Relaxed structures: P4/ncc Sr3SiO5(100) on P-3m1 BaMg2P2(10-11)

2 cells of Sr3SiO5(100) on 4 of BaMg2P2(10-11), with [001] along [01-1-1]; the film is strained by −0.1% and −1.0% in the plane and +0.6% along its normal. The learned potential PET-MAD placed the film on the substrate, for up to three pairs of terminations. DFT then relaxed up to 6 Å on each side of the interface, with the rest of the substrate held and the rest of the film rigid, and the same atoms of each slab alone.

The strained slab of P4/ncc Sr3SiO5(100) alone (120 O, 24 Si and 72 Sr atoms), relaxed in r2SCAN+rVV10:
216
Lattice="-6.525 8.4632 0 -10.8751 -8.4632 0 0 0 34.56" pbc="T T F"
Sr -8.733 -3.166 6.802
Sr -3.295 1.066 6.802
O -6.769 -4.016 7.647
O -1.331 0.215 7.647
Sr -11.156 1.496 7.585
Sr -5.719 5.728 7.585
O -13.968 -2.731 7.748
O -8.53 1.501 7.748
O -9.345 -1.118 7.81
O -3.907 3.114 7.81
O -15.953 0.319 7.861
O -10.516 4.551 7.861
Si -10.864 -8.238 8.597
O -9.639 -4.141 8.562
Si -5.426 -4.006 8.597
O -4.202 0.09 8.562
O -12.735 0.18 8.633
O -7.297 4.411 8.633
Si -14.184 -4.058 8.652
Si -8.746 0.174 8.652
Sr -8.1 -6.202 8.774
Sr -11.626 -2.043 8.82
Sr -2.663 -1.971 8.774
Sr -6.188 2.189 8.82
O -11.97 2.969 9.329
O -6.532 7.201 9.329
O -12.859 -4.424 9.503
O -7.422 -0.192 9.503
O -9.927 0.624 9.709
O -4.489 4.856 9.709
O -10.979 -7.11 9.769
O -5.541 -2.879 9.769
Sr -14.733 -1.05 9.771
Sr -9.296 3.182 9.771
Sr -8.027 -2.641 9.966
Sr -2.59 1.591 9.966
Sr -10.813 -4.868 10.709
Sr -5.375 -0.637 10.709
Sr -12.008 1.049 10.876
Sr -6.57 5.281 10.876
O -10.212 -2.269 11.011
O -14.657 1.067 11.022
O -4.774 1.963 11.011
O -9.219 5.299 11.022
O -7.897 -4.759 11.283
O -12.813 -1.798 11.256
O -2.46 -0.528 11.283
O -7.375 2.433 11.256
Sr -14.163 -3.951 12.037
Sr -8.726 0.28 12.037
Sr -10.889 -8.2 12.088
Si -8.16 -6.157 12.084
O -12.661 -5.956 12.124
Sr -5.452 -3.969 12.088
Si -11.395 -1.919 12.074
Si -2.722 -1.926 12.084
O -15.898 -1.691 12.106
O -7.224 -1.725 12.124
Si -5.957 2.313 12.074
O -10.461 2.54 12.106
O -9.607 -6.019 12.804
O -4.17 -1.788 12.804
O -11.174 -0.474 12.798
O -5.737 3.757 12.798
O -11.383 -3.141 13.149
O -5.945 1.09 13.149
O -13.515 1.971 13.163
O -8.078 6.202 13.163
Sr -8.772 -3.248 13.36
Sr -14.058 -0.589 13.358
Sr -3.335 0.983 13.36
Sr -8.62 3.642 13.358
Sr -11.496 -5.362 14.258
Sr -6.058 -1.13 14.258
Sr -11.343 1.528 14.258
Sr -5.906 5.76 14.258
O -6.603 -3.685 14.457
O -14.168 -2.81 14.466
O -1.165 0.546 14.457
O -8.731 1.421 14.466
O -8.938 -1.245 14.818
O -15.949 0.064 14.81
O -3.5 2.986 14.818
O -10.512 4.295 14.81
Si -10.875 -8.267 15.542
Sr -8.119 -6.221 15.545
O -9.613 -4.252 15.544
Si -14.136 -4.035 15.546
Si -5.438 -4.036 15.542
Sr -11.377 -1.988 15.543
Sr -2.681 -1.99 15.545
O -12.875 -0.02 15.546
O -4.176 -0.02 15.544
Si -8.698 0.196 15.546
Sr -5.939 2.243 15.543
O -7.438 4.212 15.546
O -12.684 -4.163 16.277
O -7.247 0.069 16.277
O -12.206 2.986 16.27
O -6.768 7.218 16.27
O -10.903 -7.042 16.623
O -5.466 -2.81 16.623
O -9.864 0.543 16.632
O -4.426 4.774 16.632
Sr -8.08 -2.705 16.831
Sr -14.757 -1.131 16.831
Sr -2.642 1.526 16.831
Sr -9.32 3.1 16.831
Sr -10.797 -4.821 17.731
Sr -5.359 -0.59 17.731
Sr -12.035 0.983 17.729
Sr -6.598 5.215 17.729
O -10.253 -2.263 17.924
O -14.645 1.089 17.94
O -4.816 1.968 17.924
O -9.207 5.32 17.94
O -7.914 -4.707 18.291
O -12.869 -1.785 18.286
O -2.476 -0.476 18.291
O -7.431 2.447 18.286
Sr -10.914 -8.197 19.016
Si -8.155 -6.149 19.019
O -12.677 -5.932 19.017
Sr -14.175 -3.962 19.016
Sr -5.477 -3.965 19.016
Si -11.416 -1.916 19.014
Si -2.717 -1.917 19.019
O -15.94 -1.702 19.015
O -7.24 -1.701 19.017
Sr -8.737 0.27 19.016
Si -5.978 2.316 19.014
O -10.503 2.53 19.015
O -9.607 -6.019 19.749
O -4.17 -1.788 19.749
O -11.174 -0.474 19.742
O -5.737 3.757 19.742
O -11.383 -3.141 20.094
O -5.945 1.09 20.094
O -13.515 1.971 20.108
O -8.078 6.202 20.108
Sr -8.772 -3.248 20.304
Sr -14.058 -0.589 20.303
Sr -3.335 0.983 20.304
Sr -8.62 3.642 20.303
Sr -11.496 -5.362 21.202
Sr -6.058 -1.13 21.202
Sr -11.343 1.528 21.202
Sr -5.906 5.76 21.202
O -6.603 -3.685 21.401
O -14.168 -2.81 21.41
O -1.165 0.546 21.401
O -8.731 1.421 21.41
O -8.938 -1.245 21.763
O -15.949 0.064 21.754
O -3.5 2.986 21.763
O -10.512 4.295 21.754
O -9.634 -4.246 22.42
O -12.858 0.009 22.446
O -4.197 -0.015 22.42
O -7.42 4.241 22.446
Si -10.872 -8.245 22.485
Sr -8.092 -6.202 22.524
Si -14.147 -4.038 22.482
Si -5.435 -4.013 22.485
Sr -11.372 -1.951 22.467
Sr -2.654 -1.97 22.524
Si -8.709 0.194 22.482
Sr -5.935 2.281 22.467
O -12.727 -4.137 23.279
O -7.29 0.095 23.279
O -12.199 3.043 23.297
O -6.762 7.274 23.297
O -10.914 -7.011 23.547
O -5.476 -2.78 23.547
O -9.898 0.541 23.541
O -4.461 4.772 23.541
Sr -14.696 -1.121 23.69
Sr -9.258 3.11 23.69
Sr -8.132 -2.722 23.86
Sr -2.694 1.51 23.86
Sr -10.732 -4.795 24.595
Sr -5.295 -0.563 24.595
O -10.338 -2.321 24.759
O -14.587 1.009 24.831
Sr -11.966 0.98 24.786
O -4.901 1.911 24.759
O -9.15 5.241 24.831
Sr -6.529 5.211 24.786
O -8.218 -4.822 25.058
O -2.78 -0.59 25.058
O -12.836 -1.566 25.23
O -7.399 2.666 25.23
Sr -5.602 -4.219 25.753
Sr -14.166 -3.947 25.79
Sr -0.164 0.013 25.753
Sr -8.728 0.284 25.79
Si -8.198 -6.203 25.896
Si -2.76 -1.972 25.896
Si -11.384 -1.923 25.943
O -15.7 -1.598 25.936
Si -5.946 2.309 25.943
O -10.263 2.633 25.936
O -12.59 -5.969 26.011
O -7.152 -1.738 26.011
O -9.596 -6.465 26.736
O -4.158 -2.233 26.736
O -10.932 -0.554 26.674
O -5.495 3.677 26.674
O -13.379 2.132 26.789
O -7.941 6.364 26.789
O -11.719 -3.229 26.882
O -6.281 1.003 26.882
Sr -14.032 -0.406 27.006
Sr -8.595 3.826 27.006
Sr -11.417 -5.337 27.773
Sr -5.979 -1.105 27.773

The interface (28 Ba, 56 Mg, 120 O, 56 P, 24 Si and 72 Sr atoms), relaxed in r2SCAN+rVV10:
356
Lattice="-6.525 8.4632 0 -10.8751 -8.4632 0 0 0 57.6" pbc="T T F"
Mg -10.875 -5.278 6.794
Mg -13.05 3.185 6.794
Mg -8.7 3.185 6.794
Mg -4.349 3.185 6.794
P -13.048 -4.054 7.188
P -8.698 -4.054 7.188
P -10.873 4.409 7.188
P -6.523 4.409 7.188
Ba -15.222 -1.567 7.296
Ba -10.873 -1.567 7.296
Ba -6.522 -1.567 7.296
Ba -2.172 -1.567 7.296
P -10.875 -7.644 7.637
P -13.05 0.82 7.637
P -8.7 0.82 7.637
P -4.35 0.82 7.637
Mg -8.699 -6.472 8.461
Mg -10.874 1.991 8.461
Mg -6.524 1.991 8.461
Mg -2.174 1.991 8.461
Mg -13.05 -3.612 9.774
Mg -8.7 -3.612 9.774
Mg -10.875 4.851 9.774
Mg -6.525 4.851 9.774
P -15.226 -2.364 10.528
P -10.876 -2.364 10.528
P -6.526 -2.364 10.528
P -8.701 6.1 10.528
Ba -10.875 -8.392 10.78
Ba -13.05 0.071 10.78
Ba -8.7 0.071 10.78
Ba -4.35 0.071 10.78
P -8.701 -5.937 10.994
P -10.876 2.526 10.994
P -6.526 2.526 10.994
P -2.176 2.526 10.994
Mg -10.875 -4.705 11.738
Mg -6.525 -4.705 11.738
Mg -8.7 3.758 11.738
Mg -4.35 3.758 11.738
Mg -15.225 -1.924 13.16
Mg -10.875 -1.924 13.16
Mg -6.525 -1.924 13.16
Mg -8.7 6.539 13.16
P -13.05 -0.686 13.947
P -8.7 -0.686 13.947
P -4.35 -0.686 13.947
P -6.525 7.778 13.947
Ba -8.7 -6.708 14.136
Ba -10.875 1.756 14.136
Ba -6.525 1.755 14.136
Ba -2.175 1.755 14.136
P -10.875 -4.267 14.325
P -6.525 -4.267 14.325
P -8.7 4.196 14.325
P -4.35 4.196 14.325
Mg -13.05 -3.028 15.112
Mg -8.7 -3.028 15.112
Mg -4.35 -3.028 15.112
Mg -6.525 5.435 15.112
Mg -13.05 -0.247 16.534
Mg -8.7 -0.247 16.534
Mg -4.35 -0.247 16.534
Mg -6.525 8.216 16.534
P -15.225 0.991 17.32
P -10.875 0.991 17.32
P -6.525 0.991 17.32
P -2.175 0.991 17.32
Ba -10.875 -5.031 17.509
Ba -6.525 -5.031 17.509
Ba -8.7 3.432 17.509
Ba -4.35 3.432 17.509
P -13.05 -2.59 17.698
P -8.7 -2.59 17.698
P -4.35 -2.59 17.698
P -6.525 5.873 17.698
Mg -15.225 -1.351 18.485
Mg -10.875 -1.351 18.485
Mg -6.525 -1.351 18.485
Mg -2.175 -1.351 18.485
Mg -15.225 1.43 19.907
Mg -10.875 1.43 19.907
Mg -6.525 1.43 19.907
Mg -2.175 1.43 19.907
P -10.875 -5.795 20.694
P -13.05 2.668 20.694
P -8.7 2.668 20.694
P -4.35 2.668 20.694
Ba -13.05 -3.354 20.883
Ba -8.7 -3.354 20.883
Ba -4.35 -3.354 20.883
Ba -6.525 5.109 20.883
P -15.225 -0.913 21.072
P -10.875 -0.913 21.072
P -6.525 -0.913 21.072
P -2.175 -0.913 21.072
Mg -10.875 -8.138 21.858
Mg -13.05 0.326 21.858
Mg -8.7 0.326 21.858
Mg -4.35 0.326 21.858
Mg -10.875 -5.356 23.281
Mg -13.05 3.107 23.281
Mg -8.7 3.107 23.281
Mg -4.35 3.107 23.281
P -8.702 -4.101 24.03
P -13.084 -4.164 24.14
P -10.835 4.304 24.086
P -6.536 4.356 24.077
Ba -10.946 -1.684 24.256
Ba -6.448 -1.736 24.302
P -10.844 -7.73 24.369
Ba -15.243 -1.659 24.363
Ba -2.147 -1.567 24.392
P -8.721 0.715 24.389
P -13.063 0.789 24.503
P -4.321 0.864 24.597
Mg -6.612 1.967 25.096
Mg -8.775 -6.528 25.187
Mg -10.88 1.905 25.256
Mg -1.938 1.915 25.346
Mg -4.332 3.216 26.476
Mg -8.843 -3.649 26.592
Mg -10.519 4.692 26.596
Mg -12.948 -3.62 26.721
Mg -6.697 4.898 26.674
Mg -13.03 3.269 27.189
Ba -8.495 0.121 27.348
P -15.271 -2.684 27.383
P -6.54 -2.628 27.39
P -10.883 -2.412 27.388
P -6.509 2.411 27.603
P -8.782 -6.066 27.678
P -8.708 6.039 27.705
P -10.837 2.316 27.907
P -2.186 2.447 27.859
Ba -13.404 -0.236 28.154
Ba -4.321 0.018 28.316
Mg -10.883 -4.797 28.616
Ba -10.845 -8.413 29.149
Mg -8.162 3.854 29.08
Sr -4.716 -3.382 29.698
Sr -4.553 3.627 29.67
Sr -10.212 -0.983 29.876
O -10.594 -5.281 30.518
Sr -7.792 -5.347 30.477
O -12.246 -0.244 30.638
O -5.009 -1.236 30.674
O -14.947 -0.168 30.677
O -6.801 4.158 30.666
O -4.248 1.345 30.832
O -9.378 3.955 30.79
O -9.578 -2.871 31.074
O -6.074 -4.072 31.531
O -0.539 0.191 31.542
Si -13.575 -0.055 31.568
Si -10.249 -4.206 31.71
Si -4.736 0.029 31.678
O -9.302 0.088 31.708
Sr -2.005 2.211 31.747
Si -8.043 4.179 31.737
Sr -10.793 2.008 31.766
O -3.913 4.374 31.756
Sr -5.437 6.262 31.84
Sr -7.373 -1.831 31.87
O -13.492 1.486 32.151
O -6.115 0.316 32.501
O -8.06 5.583 32.531
O -9.076 -4.872 32.637
O -11.536 -3.921 32.628
O -13.557 -1.099 32.812
O -3.646 -0.388 32.806
O -7.984 2.997 32.834
Sr -9.584 -7.276 32.883
Sr -5.456 2.772 32.921
Sr -4.083 -2.878 32.968
Sr -10.967 -1.421 33.008
Sr -1.504 -0.795 33.733
Sr -6.932 -5.094 33.828
Sr -13.615 -3.436 33.772
Sr -8.113 0.802 33.805
O -16.293 -0.93 34.045
O -3.276 2.426 34.025
O -10.84 3.334 34.031
O -8.771 -1.839 34.059
O -11.544 -6.523 34.321
O -6.151 -2.27 34.283
O -11.088 0.703 34.306
O -5.611 4.894 34.338
Sr -10.252 -4.343 35.067
O -3.066 -2.349 35.139
Si -7.565 -2.155 35.108
Sr -4.776 -0.08 35.1
O -14.97 1.855 35.105
Si -10.799 2.1 35.106
Si -2.107 2.076 35.101
Sr -8.017 4.168 35.115
Si -5.369 6.307 35.118
O -11.745 -2.315 35.164
Sr -13.488 -0.117 35.172
O -6.281 1.888 35.163
O -7.784 -3.596 35.828
O -14.788 -2.283 35.835
O -2.346 0.636 35.828
O -9.35 1.949 35.835
O -13.012 -5.16 36.18
O -7.575 -0.929 36.18
O -11.967 2.422 36.194
O -6.53 6.654 36.194
Sr -10.337 -7.713 36.388
Sr -4.9 -3.481 36.388
Sr -10.185 -0.822 36.39
Sr -4.748 3.41 36.39
Sr -7.614 -5.599 37.288
Sr -12.899 -2.94 37.288
Sr -2.177 -1.367 37.288
Sr -7.462 1.292 37.288
O -10.227 -5.492 37.496
O -4.789 -1.26 37.496
O -12.355 -0.385 37.487
O -6.917 3.846 37.487
O -10.02 -2.825 37.849
O -14.971 0.098 37.84
O -4.582 1.407 37.849
O -9.533 4.329 37.84
Si -10.259 -4.266 38.576
O -6.082 -4.051 38.576
Sr -7.581 -2.082 38.573
Si -13.52 -0.035 38.573
Si -4.822 -0.035 38.576
O -9.344 0.181 38.574
O -0.645 0.181 38.576
Sr -2.143 2.15 38.573
Sr -10.839 2.151 38.575
Si -8.082 4.197 38.573
O -3.907 4.413 38.574
Sr -5.401 6.383 38.575
O -11.711 -4.139 39.307
O -6.274 0.092 39.307
O -13.277 1.406 39.3
O -7.839 5.638 39.3
O -9.094 -4.613 39.662
O -13.492 -1.26 39.654
O -3.656 -0.381 39.662
O -8.054 2.972 39.654
Sr -9.638 -7.17 39.862
Sr -4.2 -2.939 39.862
Sr -10.878 -1.365 39.862
Sr -5.44 2.866 39.862
Sr -6.922 -5.053 40.759
Sr -13.598 -3.481 40.761
Sr -1.485 -0.822 40.759
Sr -8.161 0.751 40.761
O -8.704 -1.807 40.954
O -16.276 -0.927 40.97
O -3.267 2.425 40.954
O -10.838 3.304 40.97
O -11.526 -6.517 41.316
O -6.089 -2.285 41.316
O -11.044 0.637 41.322
O -5.606 4.869 41.322
Sr -10.22 -4.34 42.047
O -11.718 -2.37 42.048
Si -7.542 -2.155 42.044
Sr -13.481 -0.105 42.046
Sr -4.783 -0.108 42.047
O -14.98 1.863 42.045
O -6.28 1.862 42.048
Si -10.803 2.079 42.05
Si -2.104 2.077 42.044
Sr -8.043 4.126 42.046
O -9.543 6.095 42.045
Si -5.365 6.31 42.05
O -7.784 -3.596 42.772
O -14.788 -2.283 42.779
O -2.346 0.636 42.772
O -9.35 1.949 42.779
O -13.012 -5.16 43.124
O -7.575 -0.929 43.124
O -11.967 2.422 43.138
O -6.53 6.654 43.138
Sr -10.337 -7.713 43.333
Sr -4.9 -3.481 43.333
Sr -10.185 -0.822 43.335
Sr -4.748 3.41 43.335
Sr -7.614 -5.599 44.232
Sr -12.899 -2.94 44.232
Sr -2.177 -1.367 44.232
Sr -7.462 1.292 44.232
O -10.227 -5.492 44.44
O -4.789 -1.26 44.44
O -12.355 -0.385 44.431
O -6.917 3.846 44.431
O -10.02 -2.825 44.793
O -14.971 0.098 44.784
O -4.582 1.407 44.793
O -9.533 4.329 44.784
Si -10.236 -4.267 45.508
O -6.065 -4.077 45.467
Sr -7.559 -2.093 45.537
Si -13.526 -0.058 45.506
Si -4.799 -0.035 45.508
O -9.319 0.163 45.464
O -0.627 0.155 45.467
Sr -10.845 2.123 45.54
Sr -2.122 2.139 45.537
Si -8.089 4.173 45.506
O -3.881 4.395 45.464
Sr -5.407 6.355 45.54
O -11.649 -4.142 46.331
O -6.212 0.089 46.331
O -13.287 1.343 46.326
O -7.849 5.574 46.326
O -9.034 -4.621 46.552
O -13.496 -1.31 46.553
O -3.596 -0.389 46.552
O -8.058 2.922 46.553
Sr -9.638 -7.203 46.881
Sr -4.2 -2.971 46.881
Sr -10.845 -1.364 46.882
Sr -5.408 2.867 46.882
Sr -6.841 -4.925 47.663
Sr -13.735 -3.524 47.663
Sr -1.404 -0.693 47.663
Sr -8.297 0.708 47.663
O -8.693 -1.793 47.84
O -3.255 2.439 47.84
O -16.3 -0.939 47.852
O -10.863 3.293 47.852
O -11.631 -6.676 48.134
O -6.194 -2.444 48.134
O -10.85 0.703 48.144
O -5.412 4.934 48.144
Sr -10.356 -4.387 48.711
Sr -4.918 -0.156 48.711
Sr -13.379 0.036 48.716
Sr -7.941 4.267 48.716
O -8.445 -6.468 49.026
O -11.842 -2.347 49.024
Si -7.568 -2.153 48.972
O -3.008 -2.236 49.026
O -6.405 1.885 49.024
Si -10.789 2.109 48.979
Si -2.13 2.079 48.972
Si -5.351 6.341 48.979
O -8.043 -3.524 49.745
O -14.778 -1.995 49.746
O -2.606 0.707 49.745
O -9.341 2.236 49.746
O -12.715 -5.074 49.91
O -7.278 -0.843 49.91
O -12.121 2.141 49.929
O -6.684 6.372 49.929
Sr -7.554 -5.526 50.822
Sr -12.968 -2.974 50.82
Sr -2.116 -1.295 50.822
Sr -7.53 1.258 50.82

The strained slab of P4/ncc Sr3SiO5(100) alone (120 O, 24 Si and 72 Sr atoms), relaxed in r2SCAN+rVV10:
216
Lattice="-6.525 8.4632 0 -10.8751 -8.4632 0 0 0 34.56" pbc="T T F"
Sr -10.252 -7.66 6.786
Sr -4.812 -3.429 6.785
Sr -10.259 -0.906 6.791
Sr -4.822 3.323 6.79
O -10.549 -5.563 7.646
O -5.112 -1.333 7.646
O -12.212 -0.082 7.646
O -6.773 4.149 7.646
O -9.73 -2.916 7.802
O -14.975 -0.225 7.795
O -4.293 1.314 7.802
O -9.536 4.006 7.794
Si -10.223 -4.269 8.599
O -5.936 -4.091 8.566
Si -13.547 -0.085 8.598
O -9.351 0.02 8.571
Si -4.788 -0.038 8.599
O -0.5 0.145 8.567
Si -8.108 4.148 8.598
O -3.911 4.249 8.57
Sr -7.448 -2.042 8.886
Sr -10.944 2.006 8.882
Sr -2.011 2.194 8.886
Sr -5.503 6.237 8.883
O -6.151 0.271 9.449
O -11.584 -3.96 9.453
O -13.51 1.303 9.462
O -8.071 5.538 9.459
O -9.092 -4.641 9.716
O -13.475 -1.283 9.707
O -3.659 -0.411 9.718
O -8.036 2.953 9.709
Sr -9.505 -7.133 9.943
Sr -4.066 -2.903 9.943
Sr -10.967 -1.503 9.942
Sr -5.529 2.728 9.942
Sr -6.954 -5.069 10.711
Sr -13.596 -3.464 10.715
Sr -1.517 -0.836 10.709
Sr -8.16 0.768 10.714
O -8.772 -1.817 11.036
O -16.269 -0.887 11.04
O -3.334 2.415 11.035
O -10.832 3.344 11.04
O -11.598 -6.514 11.251
O -6.16 -2.284 11.251
O -11.04 0.697 11.255
O -5.602 4.929 11.255
Sr -10.234 -4.338 12.049
Sr -13.484 -0.096 12.047
Sr -4.797 -0.107 12.05
Sr -8.045 4.135 12.048
O -8.491 -6.579 12.112
O -11.751 -2.346 12.11
O -3.053 -2.348 12.112
Si -7.569 -2.165 12.083
O -6.313 1.885 12.11
Si -10.8 2.091 12.088
Si -2.132 2.067 12.083
Si -5.362 6.323 12.087
O -7.787 -3.606 12.797
O -14.791 -2.293 12.803
O -2.349 0.626 12.797
O -9.354 1.939 12.803
O -13.016 -5.17 13.148
O -7.578 -0.939 13.148
O -11.971 2.412 13.162
O -6.533 6.644 13.162
Sr -10.341 -7.723 13.357
Sr -4.903 -3.491 13.357
Sr -10.188 -0.832 13.359
Sr -4.751 3.4 13.359
Sr -7.618 -5.609 14.257
Sr -12.903 -2.95 14.257
Sr -2.18 -1.377 14.257
Sr -7.465 1.282 14.257
O -10.23 -5.502 14.464
O -4.793 -1.27 14.464
O -12.358 -0.395 14.456
O -6.921 3.836 14.456
O -10.023 -2.835 14.817
O -14.974 0.087 14.809
O -4.586 1.397 14.817
O -9.537 4.319 14.809
Si -10.262 -4.276 15.545
O -6.086 -4.061 15.544
Sr -7.584 -2.092 15.542
Si -13.523 -0.045 15.541
Si -4.825 -0.045 15.545
O -9.348 0.171 15.543
O -0.648 0.171 15.544
Sr -10.842 2.141 15.543
Sr -2.147 2.139 15.542
Si -8.086 4.187 15.541
O -3.91 4.403 15.543
Sr -5.405 6.373 15.543
O -11.714 -4.149 16.276
O -6.277 0.082 16.276
O -13.28 1.396 16.269
O -7.843 5.628 16.269
O -9.097 -4.623 16.631
O -13.495 -1.27 16.622
O -3.659 -0.391 16.631
O -8.057 2.962 16.622
Sr -9.641 -7.18 16.83
Sr -4.204 -2.949 16.83
Sr -10.881 -1.375 16.83
Sr -5.444 2.856 16.83
Sr -6.926 -5.063 17.727
Sr -13.602 -3.491 17.73
Sr -1.488 -0.832 17.727
Sr -8.164 0.741 17.73
O -8.707 -1.817 17.923
O -16.279 -0.937 17.939
O -3.27 2.414 17.923
O -10.841 3.294 17.939
O -11.53 -6.527 18.285
O -6.092 -2.295 18.285
O -11.047 0.627 18.29
O -5.61 4.859 18.29
Sr -10.224 -4.35 19.015
O -11.721 -2.38 19.016
Si -7.545 -2.165 19.013
Sr -13.484 -0.115 19.015
Sr -4.786 -0.118 19.015
O -14.983 1.853 19.014
O -6.284 1.852 19.016
Si -10.806 2.068 19.018
Si -2.108 2.067 19.013
Sr -8.046 4.116 19.015
O -9.546 6.085 19.014
Si -5.369 6.3 19.018
O -7.787 -3.606 19.741
O -14.791 -2.293 19.748
O -2.349 0.626 19.741
O -9.354 1.939 19.748
O -13.016 -5.17 20.093
O -7.578 -0.939 20.093
O -11.971 2.412 20.107
O -6.533 6.644 20.107
Sr -10.341 -7.723 20.302
Sr -4.903 -3.491 20.302
Sr -10.188 -0.832 20.303
Sr -4.751 3.4 20.303
Sr -7.618 -5.609 21.201
Sr -12.903 -2.95 21.201
Sr -2.18 -1.377 21.201
Sr -7.465 1.282 21.201
O -10.23 -5.502 21.409
O -4.793 -1.27 21.409
O -12.358 -0.395 21.4
O -6.921 3.836 21.4
O -10.023 -2.835 21.762
O -14.974 0.087 21.753
O -4.586 1.397 21.762
O -9.537 4.319 21.753
O -6.068 -4.087 22.435
O -0.631 0.144 22.435
O -9.322 0.153 22.433
O -3.885 4.384 22.433
Si -10.239 -4.277 22.477
Sr -7.563 -2.103 22.506
Si -13.53 -0.068 22.474
Si -4.802 -0.045 22.477
Sr -10.848 2.113 22.509
Sr -2.125 2.129 22.506
Si -8.092 4.163 22.474
Sr -5.41 6.344 22.509
O -11.653 -4.153 23.299
O -6.215 0.079 23.299
O -13.29 1.332 23.295
O -7.853 5.564 23.295
O -9.037 -4.631 23.521
O -13.499 -1.32 23.522
O -3.6 -0.399 23.521
O -8.062 2.912 23.522
Sr -9.641 -7.213 23.85
Sr -4.204 -2.982 23.85
Sr -10.849 -1.375 23.85
Sr -5.411 2.857 23.85
Sr -6.844 -4.935 24.631
Sr -13.738 -3.534 24.631
Sr -1.407 -0.703 24.631
Sr -8.3 0.698 24.631
O -8.696 -1.803 24.809
O -16.303 -0.949 24.82
O -3.258 2.429 24.809
O -10.866 3.283 24.82
O -11.634 -6.686 25.102
O -6.197 -2.454 25.102
O -10.853 0.693 25.112
O -5.416 4.924 25.112
Sr -10.359 -4.397 25.68
Sr -4.922 -0.166 25.68
Sr -13.382 0.026 25.684
Sr -7.944 4.257 25.684
Si -7.571 -2.163 25.94
Si -10.792 2.099 25.948
Si -2.134 2.069 25.94
Si -5.354 6.331 25.948
O -8.448 -6.478 25.995
O -11.845 -2.357 25.993
O -3.011 -2.246 25.995
O -6.408 1.875 25.993
O -8.047 -3.534 26.713
O -14.782 -2.005 26.715
O -2.609 0.697 26.713
O -9.344 2.226 26.715
O -12.719 -5.084 26.879
O -7.281 -0.853 26.879
O -12.124 2.131 26.897
O -6.687 6.362 26.897
Sr -7.557 -5.537 27.791
Sr -12.971 -2.984 27.789
Sr -2.12 -1.305 27.791
Sr -7.534 1.247 27.789
